Relaxed structures: P4/mmm MnPt(110) on Cmce BaB2Se6(001)

6 cells of MnPt(110) on 2 of BaB2Se6(001), with [1-10] along [010]; the film is strained by +3.1% and −3.7% in the plane and +0.3% along its normal. The learned potential PET-MAD placed the film on the substrate, for up to three pairs of terminations. DFT then relaxed up to 6 Å on each side of the interface, with the rest of the substrate held and the rest of the film rigid, and the same atoms of each slab alone.

The interface (16 B, 8 Ba, 36 Mn, 36 Pt and 48 Se atoms), relaxed in r2SCAN+rVV10:
144
Lattice="-4.3375 6.3585 0 -9.3212 -6.3585 0 0 0 44.8" pbc="T T F"
Se -5.186 -2.417 7.19
Se -2.694 3.942 7.19
Se -8.896 -3.186 7.549
Se -6.405 3.172 7.549
Se -9.944 0.757 7.555
Se -3.114 0.757 7.555
B -5.754 -3.843 8.558
B -10.48 -2.409 8.557
B -3.65 -2.409 8.557
B -3.262 2.515 8.558
Ba -6.852 0.021 8.924
Ba -0.023 0.021 8.924
Se -7.522 -3.446 9.478
Se -10.211 -0.619 9.482
Se -3.382 -0.619 9.482
Se -5.031 2.913 9.478
Se -8.679 2.708 10.085
Se -1.85 2.708 10.085
Se -6.39 -0.644 12.316
Se -3.898 5.715 12.316
Se -8.173 -3.853 12.78
Se -9.581 -0.155 12.78
Se -2.752 -0.155 12.78
Se -5.681 2.506 12.78
B -8.262 -5.636 13.754
Ba -4.661 -3.179 13.754
B -7.888 -0.722 13.754
B -1.059 -0.723 13.754
B -5.77 0.723 13.754
Ba -2.169 3.179 13.754
Se -7.978 -2.506 14.729
Se -10.907 0.155 14.729
Se -4.077 0.155 14.729
Se -5.486 3.853 14.729
Se -7.269 0.644 15.193
Se -0.439 0.644 15.193
Se -5.1 -2.535 17.465
Se -2.608 3.823 17.465
Se -8.738 -3.025 17.93
Se -10.146 0.674 17.93
Se -3.317 0.673 17.93
Se -6.246 3.334 17.93
B -5.72 -3.902 18.904
B -10.431 -2.457 18.904
B -3.602 -2.457 18.904
Ba -6.829 0 18.904
Ba 0 0 18.904
B -3.228 2.457 18.904
Se -7.413 -3.334 19.878
Se -10.342 -0.673 19.878
Se -3.512 -0.673 19.878
Se -4.921 3.025 19.878
Se -8.559 2.535 20.342
Se -1.73 2.535 20.342
Se -6.662 -0.679 22.785
Se -13.087 -0.407 22.786
Se -2.828 0.119 22.987
Se -5.898 2.676 22.988
Se -7.076 -3.985 23.643
Se -9.853 -1.227 23.65
B -1.097 0.109 23.702
B -6.527 1.063 23.7
B -8.005 -0.978 24.342
B -12.314 0.742 24.337
Ba -4.199 -2.389 24.353
Ba -3.071 3.035 24.369
Se -9.746 -5.175 25.269
Se -7.774 0.834 25.266
Se -11.142 -0.414 25.647
Se -7.358 -2.491 25.654
Se -3.969 0.56 26.241
Se -5.914 3.895 26.244
Mn -9.056 -5.213 27.812
Mn -5.855 -3.07 27.834
Mn -11.164 -2.031 27.836
Mn -7.997 0.168 27.811
Pt -8.5 -2.501 27.907
Mn -2.749 -0.927 27.931
Pt -10.723 0.638 27.909
Mn -4.97 2.215 27.93
Pt -2.341 1.729 28.02
Pt -7.591 2.806 28.023
Pt -5.407 -0.459 28.069
Pt -4.436 4.861 28.069
Pt -7.43 -4.148 29.895
Mn -10.061 -3.601 29.87
Mn -6.973 -1.495 29.9
Pt -9.588 -0.962 29.897
Mn -12.223 -0.418 29.899
Mn -9.137 1.689 29.871
Pt -4.335 -2.03 29.992
Pt -1.214 0.117 29.968
Mn -3.859 0.636 29.975
Pt -6.506 1.165 29.97
Pt -3.367 3.288 29.991
Mn -6.023 3.818 29.976
Mn -8.97 -5.19 31.931
Mn -5.889 -3.091 31.932
Pt -8.513 -2.557 31.918
Mn -11.134 -2.01 31.932
Mn -8.056 0.093 31.932
Pt -10.675 0.628 31.919
Mn -2.77 -0.957 31.952
Pt -5.419 -0.434 31.956
Pt -2.286 1.697 31.957
Mn -4.938 2.223 31.952
Pt -7.585 2.741 31.957
Pt -4.458 4.88 31.955
Pt -7.428 -4.14 33.945
Mn -10.066 -3.61 33.945
Pt -4.321 -2.02 33.945
Mn -6.958 -1.49 33.945
Pt -9.596 -0.961 33.945
Mn -12.234 -0.431 33.945
Pt -1.214 0.099 33.945
Mn -3.851 0.629 33.945
Pt -6.489 1.159 33.945
Mn -9.127 1.689 33.945
Pt -3.382 3.279 33.945
Mn -6.02 3.808 33.945
Mn -8.981 -5.199 35.949
Mn -5.874 -3.08 35.949
Pt -8.512 -2.55 35.949
Mn -11.15 -2.02 35.949
Mn -2.767 -0.961 35.949
Pt -5.405 -0.431 35.949
Mn -8.043 0.099 35.949
Pt -10.681 0.629 35.949
Pt -2.298 1.689 35.949
Mn -4.936 2.219 35.949
Pt -7.574 2.749 35.949
Pt -4.467 4.868 35.949
Pt -7.428 -4.14 37.954
Mn -10.066 -3.61 37.954
Pt -4.321 -2.02 37.954
Mn -6.958 -1.49 37.954
Pt -9.596 -0.961 37.954
Mn -12.234 -0.431 37.954
Pt -1.214 0.099 37.954
Mn -3.851 0.629 37.954
Pt -6.489 1.159 37.954
Mn -9.127 1.689 37.954
Pt -3.382 3.279 37.954
Mn -6.02 3.808 37.954

The strained slab of P4/mmm MnPt(110) alone (36 Mn and 36 Pt atoms), relaxed in r2SCAN+rVV10:
72
Lattice="-4.3375 6.3585 0 -9.3212 -6.3585 0 0 0 23.04" pbc="T T F"
Mn -9.101 -5.011 6.442
Mn -5.994 -2.892 6.442
Mn -11.269 -1.832 6.442
Mn -2.887 -0.773 6.442
Mn -8.162 0.287 6.442
Mn -5.055 2.407 6.442
Pt -8.632 -2.362 6.596
Pt -5.525 -0.243 6.596
Pt -10.801 0.817 6.596
Pt -2.418 1.877 6.596
Pt -7.694 2.937 6.596
Pt -4.587 5.056 6.596
Pt -7.547 -3.952 8.519
Mn -10.185 -3.422 8.504
Pt -4.44 -1.832 8.519
Mn -7.078 -1.302 8.504
Pt -9.716 -0.772 8.519
Mn -12.354 -0.242 8.504
Pt -1.333 0.287 8.519
Mn -3.971 0.817 8.504
Pt -6.609 1.347 8.519
Mn -9.247 1.877 8.504
Pt -3.502 3.467 8.519
Mn -6.14 3.997 8.504
Mn -9.101 -5.011 10.521
Mn -5.994 -2.892 10.521
Pt -8.632 -2.362 10.517
Mn -11.27 -1.832 10.521
Mn -2.887 -0.772 10.521
Pt -5.525 -0.243 10.517
Mn -8.163 0.287 10.521
Pt -10.8 0.817 10.517
Pt -2.418 1.877 10.517
Mn -5.056 2.407 10.521
Pt -7.693 2.937 10.517
Pt -4.586 5.056 10.517
Pt -7.547 -3.951 12.522
Mn -10.185 -3.422 12.522
Pt -4.44 -1.832 12.522
Mn -7.078 -1.302 12.522
Pt -9.716 -0.772 12.522
Mn -12.354 -0.242 12.522
Pt -1.333 0.288 12.522
Mn -3.971 0.817 12.522
Pt -6.609 1.347 12.522
Mn -9.247 1.877 12.522
Pt -3.502 3.467 12.522
Mn -6.14 3.997 12.522
Mn -9.101 -5.011 14.527
Mn -5.994 -2.892 14.527
Pt -8.632 -2.362 14.527
Mn -11.27 -1.832 14.527
Mn -2.887 -0.772 14.527
Pt -5.525 -0.242 14.527
Mn -8.163 0.288 14.527
Pt -10.801 0.818 14.527
Pt -2.418 1.877 14.527
Mn -5.056 2.407 14.527
Pt -7.694 2.937 14.527
Pt -4.587 5.056 14.527
Pt -7.547 -3.951 16.532
Mn -10.185 -3.422 16.532
Pt -4.44 -1.832 16.532
Mn -7.078 -1.302 16.532
Pt -9.716 -0.772 16.532
Mn -12.354 -0.242 16.532
Pt -1.333 0.288 16.532
Mn -3.971 0.817 16.532
Pt -6.609 1.347 16.532
Mn -9.247 1.877 16.532
Pt -3.502 3.467 16.532
Mn -6.14 3.997 16.532
